Relaxed crystal structures

Pb3Cu3(PO4)4 (C2/c), relaxed in r2SCAN+rVV10:
{"group": "C2/c", "cell": {"a": 17.659, "b": 4.878, "c": 17.892, "beta": 116.26}, "sites": [["Pb", "4e", 0, 0.2136, 0.25], ["Pb", "8f", 0.1074, 0.2001, 0.0945], ["Cu", "4c", 0.25, 0.25, 0], ["Cu", "8f", 0.2259, 0.2156, 0.3537], ["P", "8f", 0.1347, 0.2419, 0.4688], ["P", "8f", 0.1505, 0.2806, 0.7374], ["O", "8f", 0.0531, 0.1634, 0.4718], ["O", "8f", 0.0651, 0.1387, 0.7094], ["O", "8f", 0.1335, 0.1708, 0.3845], ["O", "8f", 0.1415, 0.4061, 0.2415], ["O", "8f", 0.1537, 0.4517, 0.9909], ["O", "8f", 0.176, 0.2196, 0.665], ["O", "8f", 0.2082, 0.0685, 0.5376], ["O", "8f", 0.2192, 0.1794, 0.8214]]}

Cu2P2O7 (C2/c), relaxed in r2SCAN+rVV10:
{"group": "C2/c", "cell": {"a": 6.936, "b": 8.097, "c": 9.132, "beta": 109.97}, "sites": [["Cu", "8f", 0.9799, 0.3127, 0.5072], ["P", "8f", 0.1964, 0.009, 0.2054], ["O", "4e", 0, 0.0501, 0.25], ["O", "8f", 0.3758, 1, 0.3621], ["O", "8f", 0.2232, 0.158, 0.1131], ["O", "8f", 0.1742, 0.8498, 0.1168]]}

Cu3(PO4)2 (P-1), relaxed in r2SCAN+rVV10:
{"group": "P-1", "cell": {"a": 4.825, "b": 5.287, "c": 6.154, "alpha": 72.39, "beta": 86.82, "gamma": 68.78}, "sites": [["Cu", "1a", 0, 0, 0], ["Cu", "2i", 0.2743, 0.222, 0.3179], ["P", "2i", 0.3595, 0.3504, 0.7782], ["O", "2i", 0.8438, 0.3494, 0.345], ["O", "2i", 0.3296, 0.6554, 0.1708], ["O", "2i", 0.2284, 0.2262, 0.0069], ["O", "2i", 0.3743, 0.1447, 0.6372]]}

CuP2 (P21/c), relaxed in r2SCAN+rVV10:
{"group": "P2_1/c", "cell": {"a": 5.755, "b": 4.775, "c": 7.479, "beta": 112.63}, "sites": [["Cu", "4e", 0.1449, 0.4609, 0.4189], ["P", "4e", 0.2442, 0.7795, 0.6988], ["P", "4e", 0.4066, 0.1172, 0.5802]]}

Cu2P2O7 (Cmcm), relaxed in r2SCAN+rVV10:
{"group": "Cmcm", "cell": {"a": 8.134, "b": 9.271, "c": 13.223}, "sites": [["Cu", "16h", 0.1847, 0.1936, 0.0999], ["P", "8f", 0, 0.8951, 0.1328], ["P", "8f", 0, 0.4732, 0.1414], ["O", "4c", 0, 0.8479, 0.25], ["O", "4c", 0, 0.3954, 0.25], ["O", "8f", 0, 0.0627, 0.129], ["O", "8f", 0, 0.3324, 0.0761], ["O", "16h", 0.1538, 0.8392, 0.0824], ["O", "16h", 0.1559, 0.5566, 0.1339]]}

Cu2P2O7 (P21/m), relaxed in r2SCAN+rVV10:
{"group": "P2_1/m", "cell": {"a": 6.19, "b": 13.182, "c": 6.186, "beta": 99.35}, "sites": [["Cu", "4f", 1.0195, 0.1176, 0.3523], ["Cu", "4f", 0.6402, 0.0966, -0.0223], ["P", "4f", 0.1309, 0.1339, 0.8744], ["P", "4f", 0.5503, 0.1396, 0.4766], ["O", "2e", 0.2044, 0.25, 0.8571], ["O", "2e", 0.6288, 0.25, 0.5731], ["O", "4f", 0.9586, 0.129, 0.0304], ["O", "4f", 0.6984, 0.1187, 0.2994], ["O", "4f", 0.3337, 0.0765, 0.9719], ["O", "4f", 0.0293, 0.0952, 0.6531], ["O", "4f", 0.6026, 0.0707, 0.6715], ["O", "4f", 0.3166, 0.1481, 0.3703]]}

Cu2P2O7 (P-1), relaxed in r2SCAN+rVV10:
{"group": "P-1", "cell": {"a": 6.104, "b": 6.139, "c": 7.031, "alpha": 68.15, "beta": 101.83, "gamma": 99.25}, "sites": [["Cu", "2i", 0.0557, 0.2662, 0.2337], ["Cu", "2i", 0.6578, 0.9001, 0.2129], ["P", "2i", 0.1612, 0.7748, 0.251], ["P", "2i", 0.5925, 0.3582, 0.3104], ["O", "2i", 0.2576, 0.6161, 0.479], ["O", "2i", -0.0105, 0.9256, 0.2672], ["O", "2i", 0.7272, 0.2077, 0.2501], ["O", "2i", 0.3451, 0.9418, 0.1448], ["O", "2i", 0.0489, 0.6012, 0.1465], ["O", "2i", 0.5939, 0.6086, 0.1634], ["O", "2i", 0.3663, 0.236, 0.3663]]}

Cu2P2O7 (C2/c), relaxed in r2SCAN+rVV10:
{"group": "C2/c", "cell": {"a": 9.352, "b": 7.972, "c": 14.555, "beta": 111.76}, "sites": [["Cu", "8f", 0.8982, 0.1779, 0.1287], ["Cu", "8f", 0.8798, 0.8007, 0.1006], ["P", "8f", 0.1966, 0.0074, 0.1262], ["P", "8f", 0.6222, -0.0039, 0.1581], ["O", "8f", 0.3131, 0.0728, 0.2314], ["O", "8f", 0.0352, 0.9883, 0.1329], ["O", "8f", 0.7648, 0.9881, 0.1278], ["O", "8f", 0.2004, 0.1514, 0.0592], ["O", "8f", 0.2423, 0.8412, 0.0972], ["O", "8f", 0.5061, 0.1182, 0.0954], ["O", "8f", 0.5681, 0.8229, 0.1696]]}

Cu3Pd(P2O7)2 (P1), relaxed in r2SCAN+rVV10:
{"group": "P1", "cell": {"a": 5.473, "b": 5.352, "c": 9.173, "alpha": 102.75, "beta": 103.86, "gamma": 98.1}, "sites": [["Pd", "1a", 0.6816, 0.3062, 0.5008], ["Cu", "1a", 0.7127, 0.3328, 0.9892], ["Cu", "1a", 0.3273, 0.7007, 0.4947], ["Cu", "1a", 0.294, 0.6624, 0.0062], ["P", "1a", 0.1739, 0.1954, 0.2025], ["P", "1a", 0.8014, 0.8147, 0.2875], ["P", "1a", 0.8112, 0.805, 0.7997], ["P", "1a", 0.2045, 0.1883, 0.7114], ["O", "1a", 0.9241, 0.0546, 0.2347], ["O", "1a", 0.033, 0.9952, 0.772], ["O", "1a", 0.3483, 0.3616, 0.3644], ["O", "1a", 0.6242, 0.6195, 0.1365], ["O", "1a", 0.6385, 0.6474, 0.6357], ["O", "1a", 0.3869, 0.3819, 0.8621], ["O", "1a", 0.0688, 0.3686, 0.1024], ["O", "1a", 0.6411, 0.9281, 0.3901], ["O", "1a", 0.9401, 0.6228, 0.8837], ["O", "1a", 0.3586, 0.0364, 0.6237], ["O", "1a", 0.3136, 0.0056, 0.1284], ["O", "1a", 1.0001, 0.6846, 0.3647], ["O", "1a", 0.6647, 0.9648, 0.8905], ["O", "1a", 0.0463, 0.3402, 0.6189]]}

CuPdP2O7 (Cc), relaxed in r2SCAN+rVV10:
{"group": "Cc", "cell": {"a": 7.416, "b": 8.282, "c": 9.107, "beta": 111.59}, "sites": [["Pd", "4a", 0.99, 0.3148, 0.503], ["Cu", "4a", 0.0207, 0.3114, 0.9928], ["P", "4a", 0.184, 0.0141, 0.2094], ["P", "4a", 0.8165, 0.0056, 0.2943], ["O", "4a", -0.0003, 0.0505, 0.253], ["O", "4a", 0.3594, 0.0107, 0.3689], ["O", "4a", 0.6439, -0.0043, 0.1338], ["O", "4a", 0.2021, 0.1564, 0.1131], ["O", "4a", 0.7875, 0.1484, 0.3885], ["O", "4a", 0.1732, 0.8532, 0.1304], ["O", "4a", 0.8396, 0.8472, 0.3784]]}

BiCu2O2(PO4) (Pnma), relaxed in r2SCAN+rVV10:
{"group": "Pnma", "cell": {"a": 11.757, "b": 5.144, "c": 7.784}, "sites": [["Bi", "4c", 0.111, 0.25, 0.023], ["Cu", "4c", 0.0866, 0.75, 0.685], ["Cu", "4c", 0.0688, 0.75, 0.3182], ["P", "4c", 0.1978, 0.25, 0.4619], ["O", "8d", 0.9948, 0.004, 0.1766], ["O", "8d", 0.1239, 0.498, 0.4938], ["O", "4c", 0.3012, 0.25, 0.5785], ["O", "4c", 0.2333, 0.25, 0.2728]]}

Cu3Pd(P2O7)2 (P-1), relaxed in r2SCAN+rVV10:
{"group": "P-1", "cell": {"a": 6.897, "b": 4.975, "c": 8.096, "alpha": 90.04, "beta": 97.48, "gamma": 110.92}, "sites": [["Pd", "1a", 0, 0, 0], ["Cu", "1b", 0, 0, 0.5], ["Cu", "1e", 0.5, 0.5, 0], ["Cu", "1f", 0.5, 0, 0.5], ["P", "2i", 0.2172, 0.4904, 0.265], ["P", "2i", 0.2261, 0.7293, 0.7638], ["O", "2i", 0.2228, 0.3834, 0.0853], ["O", "2i", 0.2233, 0.8547, 0.5886], ["O", "2i", 0.2132, 0.2686, 0.3935], ["O", "2i", 0.2351, 0.9413, 0.9022], ["O", "2i", 0.3851, 0.7818, 0.2985], ["O", "2i", 0.3923, 0.5992, 0.7912], ["O", "2i", -0.0045, 0.5351, 0.2504]]}

Cu3Pd(P2O7)2 (P-1), relaxed in r2SCAN+rVV10:
{"group": "P-1", "cell": {"a": 6.917, "b": 4.841, "c": 8.173, "alpha": 90.61, "beta": 95.59, "gamma": 109.88}, "sites": [["Cu", "1a", 0, 0, 0], ["Cu", "1b", 0, 0, 0.5], ["Pd", "1e", 0.5, 0.5, 0], ["Cu", "1f", 0.5, 0, 0.5], ["P", "2i", 0.2184, 0.4998, 0.2673], ["P", "2i", 0.216, 0.7165, 0.7592], ["O", "2i", 0.2189, 0.3702, 0.0916], ["O", "2i", 0.222, 0.8548, 0.5888], ["O", "2i", 0.2121, 0.2783, 0.3974], ["O", "2i", 0.2081, 0.9201, 0.8971], ["O", "2i", 0.3851, 0.7942, 0.2964], ["O", "2i", 0.3834, 0.583, 0.7803], ["O", "2i", 1.0006, 0.5588, 0.2566]]}
